Relaxed structures: In0.1875Ga0.8125As/In0.3125Al0.6875As on GaAs(001)

Each layer is strained to the substrate's lattice, and an alloy is one quasirandom cell.

A superlattice of the two layers (Al15As48Ga20In13), relaxed in r2SCAN:
96
Lattice="7.9917 0 0 0 7.9917 0 0 0 35.2348" pbc="T T T"
Ga 3.978 4.01 0.747
In 0.018 7.969 0.727
Ga 3.974 7.973 0.733
Ga 0.023 4.014 0.78
As 2.026 4.017 2.206
As 5.971 3.998 2.161
As 5.888 7.991 2.218
As 2.102 7.975 2.262
Ga 2.053 2.01 3.615
Ga 5.938 2.009 3.604
Ga 5.937 5.983 3.607
Ga 2.053 5.984 3.655
As 7.989 1.998 4.91
As 7.979 5.995 4.925
As 3.999 2.008 5.121
As 4.007 5.985 5.135
In 7.987 0.005 6.544
In 7.987 3.992 6.545
Ga 3.999 0.003 6.561
Ga 3.999 3.994 6.556
As 2.086 0.001 8.076
As 5.903 0.002 8.081
As 2.099 3.996 8.06
As 5.891 3.994 8.065
Ga 2.049 2.007 9.475
Ga 5.941 2.007 9.475
Ga 2.049 5.985 9.476
Ga 5.941 5.985 9.475
As 7.988 2.072 10.805
As 7.989 5.919 10.81
As 3.998 1.991 10.952
As 3.997 6.001 10.956
Ga 3.998 3.994 12.346
Ga 7.985 3.992 12.299
Ga 3.998 0.003 12.375
In 7.984 0.002 12.364
As 1.989 3.987 13.729
As 5.998 3.995 13.752
As 2.097 0.008 13.868
As 5.889 0.002 13.891
Ga 2.029 2.04 15.217
Ga 5.955 2.04 15.236
Ga 2.029 5.951 15.182
Ga 5.955 5.953 15.23
As 0.02 5.985 16.537
As 0.006 2.006 16.568
As 3.983 2.119 16.693
As 3.965 5.871 16.663
In 0.033 4.009 18.198
Al 3.963 4.009 18.231
In 0.038 7.978 18.178
In 3.961 7.978 18.178
As 5.905 4.089 19.677
As 2.087 3.993 19.804
As 5.997 7.902 19.75
As 1.998 0.006 19.877
In 5.985 2.017 21.231
Al 2.01 5.981 21.242
Al 5.984 5.978 21.195
Al 2.01 2.013 21.256
As 4.021 5.991 22.647
As 7.969 5.98 22.632
As 0.091 2.006 22.758
As 3.907 1.999 22.773
Al 4.007 4.029 24.11
Al 7.982 4.027 24.112
Al 4.006 7.957 24.108
Al 7.982 7.956 24.109
As 2.001 4.108 25.474
As 2.008 7.882 25.486
As 5.992 3.996 25.551
As 5.983 7.991 25.562
In 2.019 2.007 26.988
Al 5.977 2.006 26.995
Al 2.016 5.986 26.988
Al 5.979 5.985 26.989
As 0.013 5.996 28.344
As 3.986 5.91 28.424
As 7.895 1.99 28.464
As 4.096 2.081 28.543
In 0.01 4.033 30.033
Al 3.995 4.033 29.986
In 0.013 7.949 30.042
In 3.993 7.955 30.039
As 5.877 4.124 31.501
As 2.124 4.001 31.56
As 2.001 0.003 31.71
As 6 7.876 31.652
Al 2.033 2.045 33.045
In 5.966 2.049 33.047
Al 2.029 5.953 33.047
Al 5.963 5.948 33.089
As 0.01 5.869 34.429
As 0.103 2.117 34.509
As 3.984 5.984 34.529
As 3.899 2.003 34.603
